Relaxed surfaces of Ba2TiO4 (I4/mmm)

Miller indices refer to the conventional cell with roughly a = 4.0 Å, c = 13.3 Å. A slab's termination, or an adsorbate's site, needn't be the most stable one. Unless it was free, the lattice is the bulk crystal's, which may come from another functional.

A (001) slab (4 Ba, 8 O and 2 Ti atoms), relaxed in r2SCAN with the first 4 atoms held:
14
Lattice="4.0054 0 0 0 4.0054 0 0 0 26.4219" pbc="T T F"
O 0 0 11.847
Ba 2.003 2.003 11.804
Ba 0 0 14.618
O 2.003 2.003 14.575
O 0 0 7.922
Ba 2.003 2.003 7.951
Ti 0 0 9.854
O 2.003 0 9.856
O 0 2.003 9.856
O 2.003 0 16.565
O 0 2.003 16.565
Ti 2.003 2.003 16.568
Ba 0 0 18.471
O 2.003 2.003 18.499
